Relaxed structures: Fm-3m Rb2O(110) on F-43m InSb(110)

1 cell of Rb2O(110) on 1 of InSb(110), with [1-10] along [1-10]; the film is strained by −2.7% and −2.7% in the plane and +2.7% along its normal. The learned potential PET-MAD placed the film on the substrate, for up to three pairs of terminations. DFT then relaxed up to 6 Å on each side of the interface, with the rest of the substrate held and the rest of the film rigid, and the same atoms of each slab alone.

The interface (10 In, 8 O, 16 Rb and 10 Sb atoms), relaxed in r2SCAN+rVV10:
44
Lattice="4.6157 0 0 0 6.5275 0 0 0 56" pbc="T T F"
Sb 0 5.098 7.6
In 2.305 3.734 8.417
In 0.006 6.472 10.101
Sb 2.314 1.583 10.195
In 2.308 3.264 12.47
Sb 0 4.896 12.47
In 0 0 14.777
Sb 2.308 1.632 14.777
In 2.308 3.264 17.085
Sb 0 4.896 17.085
In 0 0 19.393
Sb 2.308 1.632 19.393
In 2.308 3.264 21.701
Sb 0 4.896 21.701
In 0 0 24.009
Sb 2.308 1.632 24.009
In 2.301 3.388 26.169
Sb 4.609 4.998 26.448
Sb 2.296 1.791 28.443
In 4.604 0.292 28.773
Rb 2.294 4.661 30.172
O 4.602 6.156 30.793
Rb 2.293 1.088 31.628
Rb 4.599 4.669 33.226
O 2.291 3.036 33.706
Rb 4.599 1.498 33.862
Rb 2.291 1.554 36.105
Rb 2.293 4.81 36.105
O 4.599 6.445 36.105
Rb 4.601 1.546 38.541
O 2.292 3.181 38.541
Rb 4.599 4.818 38.541
Rb 2.291 1.554 40.977
Rb 2.293 4.81 40.976
O 4.599 6.445 40.977
Rb 4.601 1.546 43.412
O 2.292 3.181 43.412
Rb 4.599 4.818 43.412
Rb 2.29 1.545 45.844
Rb 2.292 4.818 45.845
O 4.594 6.447 46.031
O 2.286 3.184 48.03
Rb 4.604 1.605 48.397
Rb 4.597 4.764 48.401

The strained slab of Fm-3m Rb2O(110) alone (8 O and 16 Rb atoms), relaxed in r2SCAN+rVV10:
24
Lattice="4.6157 0 0 0 6.5275 0 0 0 30.72" pbc="T T F"
Rb 2.283 1.617 6.752
Rb 2.287 4.976 6.753
O 4.592 0.033 7.079
O 2.286 3.296 9.115
Rb 4.593 1.669 9.282
Rb 4.594 4.922 9.282
O 4.593 0.03 11.705
Rb 2.285 1.667 11.706
Rb 2.287 4.922 11.705
Rb 4.595 1.658 14.141
O 2.285 3.294 14.141
Rb 4.593 4.931 14.141
O 4.593 0.03 16.577
Rb 2.285 1.667 16.577
Rb 2.287 4.922 16.576
Rb 4.595 1.658 19.012
O 2.285 3.294 19.012
Rb 4.593 4.931 19.012
Rb 2.284 1.658 21.444
Rb 2.285 4.931 21.445
O 4.588 0.032 21.631
O 2.28 3.297 23.63
Rb 4.598 1.718 23.997
Rb 4.591 4.877 24.002
